In2Ni3As (R-3m)

This crystal was modelled from Mg2Ni3As (R-3m; itself a constructed crystal) by replacing Mg by In.

How was it computed?
We optimised the atoms and lattice with plane-wave r2SCAN in VASP, keeping the symmetry. We then ran the hybrid HSE06 (VASP) and the hybrid HSEsol (VASP) on the result. For comparison we relaxed it with the machine-learned potential PET-OMat-S.

Computing times, on virtual CPUs of a shared Intel Xeon server
Method | k-points | One run
r2SCAN (VASP) | 9×9×9 | not given
r2SCAN (GPAW) | 9×9×9 | 3.9 min on 8 CPUs
r2SCAN+rVV10 (VASP) | 9×9×9 | not given
HSE06 (VASP) | 8×8×8 | not given
HSEsol (VASP) | 8×8×8 | not given
PET-OMat-S | n/a | under 1 s on 1 CPU
PBEsol+DMFT (w2dynamics) | 10×10×10 | not given
One run is the wall time to compute the 6-atom cell from scratch, at fixed geometry with those k-points, plus any analysis of its bands, orbitals and charges, which differs between methods. HSE06 (VASP) takes its exact exchange from every second k-point along each axis. HSEsol (VASP) takes its exact exchange from every second k-point along each axis. DMFT's k-points and times are for primitive cells, which can have fewer atoms, and one run covers its bands and all the iterations of its loop.

A machine-learned potential finds that this structure, once disturbed, distorts and gains at least 12 meV per atom. The properties listed below are for a state with no moment on Ni. HSE06 tends to make a metal's bands too wide and its moments too large, so a GGA is often nearer to measurement. HSEsol tends to make a metal's bands too wide and its moments too large, so a GGA is often nearer to measurement. HSEsol is HSE06's screened hybrid on PBEsol in place of PBE. The density of states is a broadened average over interpolated bands, and can be 20% or more from the value at the Fermi level itself.

Where are the atoms?
The crystal is trigonal (R-3m). Its primitive cell in POSCAR format:
In2Ni3As
1.0
2.6338 1.5206 3.6631
-2.6338 1.5206 3.6631
0 -3.0413 3.6631
In Ni As
2 3 1
Direct
0.3723 0.3723 0.3723
0.6277 0.6277 0.6277
0 0 0.5
0.5 0 0
0 0.5 0
0 0 0

What is known of its stability?
At 0 K, PET-OMat-S finds it unstable, with imaginary vibration at the zone centre (down to 81i cm⁻¹).

What does the calculation predict?
Property | Method and value
Formation energy (eV/atom) | r2SCAN gives −0.132, PET-OMat-S gives −0.107
Volume per atom (Å³) | r2SCAN gives 14.67, PET-OMat-S gives 15.15
Bulk modulus (GPa) | PET-OMat-S gives 113
Density of states at E_F (states/eV per atom) | r2SCAN gives 0.44, HSE06 gives 0.28, HSEsol gives 0.29

It has no band gap in r2SCAN, and the states at the Fermi level are mainly Ni d. It has none in HSE06 or HSEsol either. VdW-DF2 in the program VASP disagrees on the volume per atom, giving 17.22 Å³. Dynamical mean-field theory (PBEsol+DMFT in w2dynamics; U = 8.5 eV and J = 0.93 eV on Ni d; a static U of 2 eV on As p) describes the paramagnet at 600 K. Such results depend on U and J, and some true Mott insulators stay metals. The paramagnet is a Fermi liquid. It has a mass enhancement of 1.3 and no large unscreened d moment.